Relaxed crystal structures

Cr3AlC2 (P63/mmc), relaxed in PBEsol:
{"group": "P6_3/mmc", "cell": {"a": 2.84, "c": 17.257}, "sites": [["Cr", "2a", 0, 0, 0], ["Cr", "4f", "1/3", "2/3", 0.1273], ["Al", "2b", 0, 0, 0.25], ["C", "4f", "1/3", "2/3", 0.5698]]}
